Relaxed crystal structures

ScNbBC (Cmcm), relaxed in r2SCAN:
{"group": "Cmcm", "cell": {"a": 3.374, "b": 18.347, "c": 3.175}, "sites": [["Nb", "4c", 0, 0.0706, 0.25], ["Sc", "4c", 0, 0.3104, 0.25], ["B", "4c", 0, 0.4726, 0.25], ["C", "4c", 0, 0.1812, 0.25]]}

Nb3MoB8 (P6/mmm), relaxed in r2SCAN:
{"group": "P6/mmm", "cell": {"a": 3.091, "c": 13.199}, "sites": [["Mo", "1a", 0, 0, 0], ["Nb", "2e", 0, 0, 0.2473], ["Nb", "1b", 0, 0, 0.5], ["B", "4h", "1/3", "2/3", 0.1226], ["B", "4h", "1/3", "2/3", 0.3738]]}

MgNb2MoB4 (P3m1), relaxed in r2SCAN:
{"group": "P3m1", "cell": {"a": 3.108, "c": 11.158}, "sites": [["Mo", "1a", 0, 0, 0], ["B", "1b", "1/3", "2/3", 0.1258], ["B", "1c", "2/3", "1/3", 0.1256], ["Nb", "1a", 0, 0, 0.2768], ["B", "1b", "1/3", "2/3", 0.4264], ["B", "1c", "2/3", "1/3", 0.4268], ["Nb", "1a", 0, 0, 0.5639], ["Mg", "1b", "1/3", "2/3", 0.789]]}

TiNbNH (P3m1), relaxed in r2SCAN:
{"group": "P3m1", "cell": {"a": 3.067, "c": 5.011}, "sites": [["N", "1a", 0, 0, 0], ["Ti", "1b", "1/3", "2/3", 0.2192], ["H", "1c", "2/3", "1/3", 0.374], ["Nb", "1c", "2/3", "1/3", 0.7451]]}

Ti3NbC3H (R3m), relaxed in r2SCAN:
{"group": "R3m", "cell": {"a": 3.096, "c": 29.944}, "sites": [["Nb", "3a", 0, 0, 0], ["C", "3a", 0, 0, 0.7064], ["Ti", "3a", 0, 0, 0.4164], ["C", "3a", 0, 0, 0.1239], ["Ti", "3a", 0, 0, 0.8303], ["C", "3a", 0, 0, 0.5412], ["Ti", "3a", 0, 0, 0.2448], ["H", "3a", 0, 0, 0.9374]]}

TaNbCH (P3m1), relaxed in r2SCAN:
{"group": "P3m1", "cell": {"a": 3.168, "c": 5.068}, "sites": [["C", "1a", 0, 0, 0], ["Nb", "1b", "1/3", "2/3", 0.2436], ["H", "1c", "2/3", "1/3", 0.3986], ["Ta", "1c", "2/3", "1/3", 0.7694]]}

Sc2NbMoC3H (R3m), relaxed in r2SCAN:
{"group": "R3m", "cell": {"a": 3.186, "c": 31.227}, "sites": [["Mo", "3a", 0, 0, 0], ["C", "3a", 0, 0, 0.7001], ["Sc", "3a", 0, 0, 0.4135], ["C", "3a", 0, 0, 0.1244], ["Nb", "3a", 0, 0, 0.8297], ["C", "3a", 0, 0, 0.5391], ["Sc", "3a", 0, 0, 0.2462], ["H", "3a", 0, 0, 0.9429]]}

Sc2NbWC3H (R3m), relaxed in r2SCAN:
{"group": "R3m", "cell": {"a": 3.177, "c": 31.24}, "sites": [["W", "3a", 0, 0, 0], ["C", "3a", 0, 0, 0.701], ["Sc", "3a", 0, 0, 0.4142], ["C", "3a", 0, 0, 0.1252], ["Nb", "3a", 0, 0, 0.8305], ["C", "3a", 0, 0, 0.5399], ["Sc", "3a", 0, 0, 0.2471], ["H", "3a", 0, 0, 0.9433]]}

Sc2NbWC3H (R-3m), relaxed in r2SCAN:
{"group": "R-3m", "cell": {"a": 3.185, "c": 62.155}, "sites": [["W", "6c", 0, 0, 0.6847], ["C", "6c", 0, 0, 0.0349], ["Sc", "6c", 0, 0, 0.3921], ["C", "6c", 0, 0, 0.7474], ["Nb", "6c", 0, 0, 0.1004], ["C", "6c", 0, 0, 0.4549], ["Sc", "6c", 0, 0, 0.8089], ["H", "6c", 0, 0, 0.1571]]}
